Relaxed crystal structures

Mg2Cr5C3 (I4/mmm), relaxed in r2SCAN:
{"group": "I4/mmm", "cell": {"a": 2.855, "c": 28.39}, "sites": [["Mg", "4e", 0, 0, 0.4202], ["Cr", "2a", 0, 0, 0], ["Cr", "4e", 0, 0, 0.1584], ["Cr", "4e", 0, 0, 0.272], ["C", "2b", 0, 0, 0.5], ["C", "4e", 0, 0, 0.3426]]}

Mg2Cr5C3 (R-3m), relaxed in r2SCAN:
{"group": "R-3m", "cell": {"a": 3.015, "c": 47.824}, "sites": [["Mg", "6c", 0, 0, 0.4051], ["Cr", "3b", 0, 0, 0.5], ["Cr", "6c", 0, 0, 0.3123], ["Cr", "6c", 0, 0, 0.2106], ["C", "3a", 0, 0, 0], ["C", "6c", 0, 0, 0.1411]]}

Mg2Cr5C3 (R-3m), no spin, relaxed in r2SCAN:
{"group": "R-3m", "cell": {"a": 2.876, "c": 47.389}, "sites": [["Mg", "6c", 0, 0, 0.4046], ["Cr", "3b", 0, 0, 0.5], ["Cr", "6c", 0, 0, 0.3117], ["Cr", "6c", 0, 0, 0.2125], ["C", "3a", 0, 0, 0], ["C", "6c", 0, 0, 0.1408]]}

Mg2Cr5C3 (P21/m), relaxed in r2SCAN:
{"group": "P2_1/m", "cell": {"a": 5.519, "b": 2.844, "c": 59.399, "beta": 89.13}, "sites": [["C", "2e", 0.7635, 0.75, 0.0088], ["Cr", "2e", 0.1303, 0.75, 0.0134], ["Cr", "2e", 0.5195, 0.25, 0.0188], ["C", "2e", 0.0948, 0.25, 0.0398], ["Cr", "2e", 0.8124, 0.75, 0.0438], ["Cr", "2e", 0.3109, 0.75, 0.0527], ["C", "2e", 0.592, 0.25, 0.0567], ["Cr", "2e", 1.0099, 0.25, 0.0777], ["Cr", "2e", 0.6188, 0.75, 0.0831], ["C", "2e", 0.2505, 0.75, 0.0877], ["C", "2e", 0.7177, 0.25, 0.1053], ["Cr", "2e", 0.3495, 0.25, 0.1099], ["Cr", "2e", 0.9583, 0.75, 0.1153], ["C", "2e", 0.3768, 0.75, 0.1363], ["Cr", "2e", 0.6568, 0.25, 0.1403], ["Cr", "2e", 0.1553, 0.25, 0.1491], ["C", "2e", 0.8737, 0.75, 0.1532], ["Cr", "2e", 0.4501, 0.75, 0.1742], ["Cr", "2e", 0.8384, 0.25, 0.1796], ["C", "2e", 0.2048, 0.25, 0.184], ["C", "2e", 0.7328, 0.75, 0.2019], ["Cr", "2e", 0.1, 0.75, 0.2063], ["Cr", "2e", 0.4885, 0.25, 0.212], ["C", "2e", 0.0741, 0.25, 0.2322], ["Cr", "2e", 0.7794, 0.75, 0.2366], ["Cr", "2e", 0.2784, 0.75, 0.2462], ["C", "2e", 0.584, 0.25, 0.252], ["Cr", "2e", 0.9742, 0.25, 0.2695], ["Cr", "2e", 0.5621, 0.75, 0.2771], ["C", "2e", 0.1895, 0.75, 0.2831], ["Cr", "2e", 0.3126, 0.25, 0.3045], ["Cr", "2e", 0.8578, 0.75, 0.3043], ["Mg", "2e", 0.6285, 0.25, 0.3432], ["Mg", "2e", 0.1278, 0.75, 0.3449], ["Mg", "2e", 0.92, 0.25, 0.3891], ["Mg", "2e", 0.4214, 0.75, 0.3888], ["Mg", "2e", 0.6067, 0.25, 0.4333], ["Mg", "2e", 0.1071, 0.75, 0.4333], ["Mg", "2e", 0.9065, 0.25, 0.4778], ["Mg", "2e", 0.4068, 0.75, 0.4778]]}

Mg2Cr5C3 (R3m), relaxed in r2SCAN:
{"group": "R3m", "cell": {"a": 3.006, "c": 48.082}, "sites": [["Cr", "3a", 0, 0, 0], ["C", "3a", 0, 0, 0.3543], ["Cr", "3a", 0, 0, 0.7092], ["Cr", "3a", 0, 0, 0.09], ["C", "3a", 0, 0, 0.4428], ["Cr", "3a", 0, 0, 0.8008], ["C", "3a", 0, 0, 0.1601], ["Cr", "3a", 0, 0, 0.5115], ["Mg", "3a", 0, 0, 0.8948], ["Mg", "3a", 0, 0, 0.617]]}

Mg2Cr5C3 (R-3m), relaxed in r2SCAN:
{"group": "R-3m", "cell": {"a": 2.992, "c": 96.475}, "sites": [["Mg", "3a", 0, 0, 0], ["C", "6c", 0, 0, 0.3176], ["Cr", "6c", 0, 0, 0.3578], ["Cr", "6c", 0, 0, 0.0482], ["C", "6c", 0, 0, 0.2742], ["Cr", "6c", 0, 0, 0.4032], ["Cr", "6c", 0, 0, 0.0935], ["C", "6c", 0, 0, 0.2291], ["Cr", "6c", 0, 0, 0.4481], ["Mg", "6c", 0, 0, 0.1394], ["Mg", "3b", 0, 0, 0.5]]}

Mg2Cr5C3 (Pm), relaxed in r2SCAN:
{"group": "Pm", "cell": {"a": 5.061, "b": 2.978, "c": 16.363, "beta": 83.65}, "sites": [["Cr", "1a", 0, 0, 0], ["Cr", "1b", 0.4998, 0.5, 0.0009], ["C", "1a", 0.6375, 0, 0.0626], ["Cr", "1a", 0.2701, 0, 0.14], ["Cr", "1b", 0.7438, 0.5, 0.1389], ["C", "1a", 0.9007, 0, 0.2106], ["C", "1b", 0.3955, 0.5, 0.2112], ["Cr", "1a", 0.5394, 0, 0.2761], ["Cr", "1b", 0.0373, 0.5, 0.2669], ["Mg", "1a", 0.141, 0, 0.4157], ["Mg", "1b", 0.6437, 0.5, 0.4195], ["C", "1b", 0.182, 0.5, 0.9383], ["Cr", "1a", 0.3418, 0, 0.862], ["Cr", "1b", 0.8702, 0.5, 0.861], ["C", "1a", 0.0463, 0, 0.7897], ["C", "1b", 0.5506, 0.5, 0.7906], ["Cr", "1a", 0.7275, 0, 0.7343], ["Cr", "1b", 0.2365, 0.5, 0.7242], ["Mg", "1a", 0.4354, 0, 0.5799], ["Mg", "1b", 0.9302, 0.5, 0.5849]]}

Mg2Cr5C3 (P21/m), relaxed in r2SCAN:
{"group": "P2_1/m", "cell": {"a": 5.429, "b": 2.871, "c": 60.56, "beta": 91.4}, "sites": [["C", "2e", 0.7387, 0.25, 0.0088], ["Cr", "2e", 0.3698, 0.25, 0.013], ["Cr", "2e", 0.9849, 0.75, 0.0187], ["C", "2e", 0.4005, 0.75, 0.0387], ["Cr", "2e", 0.6907, 0.25, 0.043], ["Cr", "2e", 0.1931, 0.25, 0.052], ["C", "2e", 0.9053, 0.75, 0.0562], ["Cr", "2e", 0.5, 0.75, 0.0762], ["Cr", "2e", 0.889, 0.25, 0.082], ["C", "2e", 0.2593, 0.25, 0.0862], ["C", "2e", 0.7926, 0.75, 0.1036], ["Cr", "2e", 0.1633, 0.75, 0.1081], ["Cr", "2e", 0.5517, 0.25, 0.1134], ["C", "2e", 0.1448, 0.25, 0.134], ["Cr", "2e", 0.8553, 0.75, 0.1378], ["Cr", "2e", 0.3658, 0.75, 0.1468], ["C", "2e", 0.6625, 0.25, 0.1541], ["Cr", "2e", 0.0489, 0.25, 0.1695], ["Cr", "2e", 0.6663, 0.75, 0.1783], ["C", "2e", 0.2888, 0.75, 0.1805], ["Cr", "2e", 0.4036, 0.25, 0.203], ["Cr", "2e", 0.019, 0.75, 0.2053], ["C", "2e", 0.1306, 0.25, 0.2251], ["C", "2e", 0.6562, 0.75, 0.2141], ["Cr", "2e", 0.7819, 0.25, 0.2346], ["Cr", "2e", 0.3335, 0.75, 0.2396], ["Cr", "2e", 0.5135, 0.25, 0.2741], ["Cr", "2e", 1.0082, 0.75, 0.2743], ["C", "2e", 0.185, 0.25, 0.2913], ["C", "2e", 0.6844, 0.75, 0.2916], ["Cr", "2e", 0.8607, 0.25, 0.3082], ["Cr", "2e", 0.3603, 0.75, 0.308], ["Mg", "2e", 0.5573, 0.25, 0.3471], ["Mg", "2e", 0.0575, 0.75, 0.3472], ["Mg", "2e", 0.8768, 0.25, 0.3907], ["Mg", "2e", 0.3769, 0.75, 0.3907], ["Mg", "2e", 0.5772, 0.25, 0.4343], ["Mg", "2e", 0.0773, 0.75, 0.4343], ["Mg", "2e", 0.8998, 0.25, 0.4781], ["Mg", "2e", 0.3999, 0.75, 0.4781]]}

Mg2Cr5C3 (Pm), relaxed in r2SCAN:
{"group": "Pm", "cell": {"a": 5.561, "b": 2.841, "c": 58.715, "beta": 91.67}, "sites": [["Cr", "1a", 0.125, 0, 0.998], ["Cr", "1a", 0.6519, 0, 0.0002], ["Cr", "1b", 0.3906, 0.5, 0.023], ["Cr", "1b", 0.9041, 0.5, 0.0302], ["C", "1a", 0.167, 0, 0.0352], ["Cr", "1a", 0.6059, 0, 0.0557], ["Cr", "1b", 0.2097, 0.5, 0.0624], ["C", "1b", 0.8474, 0.5, 0.0664], ["C", "1a", 0.3229, 0, 0.0843], ["Cr", "1a", 0.9567, 0, 0.089], ["Cr", "1b", 0.5687, 0.5, 0.0941], ["C", "1b", 0.9981, 0.5, 0.1158], ["Cr", "1a", 0.2782, 0, 0.1197], ["Cr", "1a", 0.7801, 0, 0.1286], ["C", "1b", 0.5037, 0.5, 0.1325], ["Cr", "1b", 0.0848, 0.5, 0.1539], ["Cr", "1a", 0.478, 0, 0.1593], ["C", "1a", 0.8462, 0, 0.164], ["C", "1b", 0.3824, 0.5, 0.1817], ["Cr", "1b", 0.7507, 0.5, 0.1865], ["Cr", "1a", 0.1439, 0, 0.1918], ["C", "1a", 0.7267, 0, 0.2131], ["Cr", "1b", 0.4475, 0.5, 0.2171], ["Cr", "1b", 0.9513, 0.5, 0.2261], ["C", "1a", 0.2329, 0, 0.2302], ["Cr", "1a", 0.6609, 0, 0.2511], ["Cr", "1b", 0.2692, 0.5, 0.257], ["C", "1b", 0.9039, 0.5, 0.2617], ["C", "1a", 0.3801, 0, 0.2797], ["Cr", "1a", 0.0164, 0, 0.2843], ["Cr", "1b", 0.6239, 0.5, 0.2884], ["C", "1b", 0.0626, 0.5, 0.3105], ["Cr", "1a", 0.3364, 0, 0.3162], ["Cr", "1a", 0.8272, 0, 0.3216], ["C", "1b", 0.5766, 0.5, 0.3245], ["Mg", "1a", 0.5861, 0, 0.3596], ["Mg", "1b", 0.0957, 0.5, 0.3547], ["Mg", "1a", 0.2975, 0, 0.4021], ["Mg", "1b", 0.8011, 0.5, 0.4031], ["Mg", "1a", 0.6165, 0, 0.4474], ["Mg", "1b", 0.1181, 0.5, 0.4475], ["Mg", "1a", 0.3251, 0, 0.4925], ["Mg", "1b", 0.8251, 0.5, 0.4924], ["Mg", "1a", 0.6452, 0, 0.5374], ["Mg", "1b", 0.1454, 0.5, 0.5374], ["Mg", "1a", 0.3544, 0, 0.5823], ["Mg", "1b", 0.8547, 0.5, 0.5823], ["Mg", "1a", 0.6738, 0, 0.6269], ["Mg", "1b", 0.1773, 0.5, 0.6273], ["Mg", "1a", 0.3889, 0, 0.6739], ["Mg", "1b", 0.8843, 0.5, 0.6705], ["Cr", "1b", 0.1625, 0.5, 0.7099], ["Cr", "1a", 0.7619, 0, 0.7128], ["C", "1a", 0.3745, 0, 0.7213], ["C", "1b", 0.8773, 0.5, 0.7364], ["Cr", "1b", 0.5129, 0.5, 0.7413], ["Cr", "1a", 0.1133, 0, 0.7477], ["C", "1a", 0.548, 0, 0.7684], ["Cr", "1b", 0.8227, 0.5, 0.7724], ["Cr", "1b", 0.3309, 0.5, 0.7813], ["C", "1a", 0.0538, 0, 0.7849], ["Cr", "1a", 0.6328, 0, 0.8065], ["Cr", "1b", 1.0253, 0.5, 0.8116], ["C", "1b", 0.3943, 0.5, 0.8166], ["C", "1a", 0.9305, 0, 0.8342], ["Cr", "1a", 0.2987, 0, 0.8389], ["Cr", "1b", 0.6926, 0.5, 0.8444], ["C", "1b", 0.2734, 0.5, 0.8658], ["Cr", "1a", 0.9969, 0, 0.8696], ["Cr", "1a", 0.4987, 0, 0.8785], ["C", "1b", 0.779, 0.5, 0.8824], ["Cr", "1b", 0.2083, 0.5, 0.9041], ["Cr", "1a", 0.8203, 0, 0.9092], ["C", "1a", 0.4541, 0, 0.9139], ["C", "1b", 0.9295, 0.5, 0.9318], ["Cr", "1b", 0.5673, 0.5, 0.9358], ["Cr", "1a", 0.171, 0, 0.9426], ["C", "1a", 0.6099, 0, 0.963], ["Cr", "1b", 0.8728, 0.5, 0.968], ["Cr", "1b", 0.3863, 0.5, 0.9753]]}

Mg2Cr5C3 (P21/m), relaxed in r2SCAN:
{"group": "P2_1/m", "cell": {"a": 5.559, "b": 2.841, "c": 58.631, "beta": 90.22}, "sites": [["C", "2e", 0.7657, 0.75, 0.0089], ["Cr", "2e", 0.1326, 0.75, 0.0136], ["Cr", "2e", 0.5246, 0.25, 0.019], ["C", "2e", 0.1006, 0.25, 0.0404], ["Cr", "2e", 0.8214, 0.75, 0.0443], ["Cr", "2e", 0.3218, 0.75, 0.0532], ["C", "2e", 0.6013, 0.25, 0.0572], ["Cr", "2e", 0.0269, 0.25, 0.0786], ["Cr", "2e", 0.6354, 0.75, 0.084], ["C", "2e", 0.2689, 0.75, 0.0887], ["C", "2e", 0.7385, 0.25, 0.1064], ["Cr", "2e", 0.3722, 0.25, 0.1111], ["Cr", "2e", 0.9806, 0.75, 0.1165], ["C", "2e", 0.406, 0.75, 0.138], ["Cr", "2e", 0.6854, 0.25, 0.1419], ["Cr", "2e", 0.1852, 0.25, 0.1507], ["C", "2e", 0.9057, 0.75, 0.1549], ["Cr", "2e", 0.487, 0.75, 0.1763], ["Cr", "2e", 0.8763, 0.25, 0.1817], ["C", "2e", 0.2436, 0.25, 0.1858], ["C", "2e", 0.7777, 0.75, 0.2045], ["Cr", "2e", 0.1424, 0.75, 0.2082], ["Cr", "2e", 0.5373, 0.25, 0.215], ["C", "2e", 0.1259, 0.25, 0.2344], ["Cr", "2e", 0.8561, 0.75, 0.2411], ["Cr", "2e", 0.3477, 0.75, 0.2486], ["Cr", "2e", 0.0918, 0.25, 0.2704], ["Cr", "2e", 0.6128, 0.25, 0.2722], ["C", "2e", 0.1001, 0.25, 0.3039], ["C", "2e", 0.5931, 0.25, 0.311], ["Cr", "2e", 0.3515, 0.75, 0.3011], ["Cr", "2e", 0.8492, 0.75, 0.3039], ["Mg", "2e", 0.0967, 0.25, 0.3419], ["Mg", "2e", 0.5928, 0.75, 0.3435], ["Mg", "2e", 0.3975, 0.25, 0.3878], ["Mg", "2e", 0.8987, 0.75, 0.3872], ["Mg", "2e", 0.0944, 0.25, 0.4325], ["Mg", "2e", 0.5946, 0.75, 0.4325], ["Mg", "2e", 0.4022, 0.25, 0.4775], ["Mg", "2e", 0.9022, 0.75, 0.4775]]}

Cr5C3 (R-3m), relaxed in r2SCAN:
{"group": "R-3m", "cell": {"a": 2.939, "c": 33.085}, "sites": [["C", "3a", 0, 0, 0], ["Cr", "6c", 0, 0, 0.3656], ["Cr", "6c", 0, 0, 0.2332], ["C", "6c", 0, 0, 0.1301], ["Cr", "3b", 0, 0, 0.5]]}

Mg2Cr5C3 (P21/m), relaxed in r2SCAN:
{"group": "P2_1/m", "cell": {"a": 5.534, "b": 2.862, "c": 29.624, "beta": 93.68}, "sites": [["Mg", "2e", 0.0755, 0.25, 0.4558], ["Mg", "2e", 0.4215, 0.25, 0.5451], ["Mg", "2e", 0.7356, 0.25, 0.3622], ["Mg", "2e", 0.7664, 0.25, 0.6306], ["Cr", "2e", 0.0699, 0.25, 0.2853], ["Cr", "2e", 0.1316, 0.25, 0.9734], ["Cr", "2e", 0.2058, 0.25, 0.7705], ["Cr", "2e", 0.3903, 0.25, 0.2171], ["Cr", "2e", 0.4292, 0.25, 0.85], ["Cr", "2e", 0.486, 0.25, 0.0365], ["Cr", "2e", 0.5267, 0.25, 0.7083], ["Cr", "2e", 0.7617, 0.25, 0.9105], ["Cr", "2e", 0.8551, 0.25, 0.1007], ["Cr", "2e", 0.9281, 0.25, 0.832], ["C", "2e", 0.118, 0.25, 0.0432], ["C", "2e", 0.2882, 0.25, 0.1423], ["C", "2e", 0.3929, 0.25, 0.9201], ["C", "2e", 0.6765, 0.25, 0.2696], ["C", "2e", 0.8004, 0.25, 0.1757], ["C", "2e", 0.8356, 0.25, 0.7608]]}
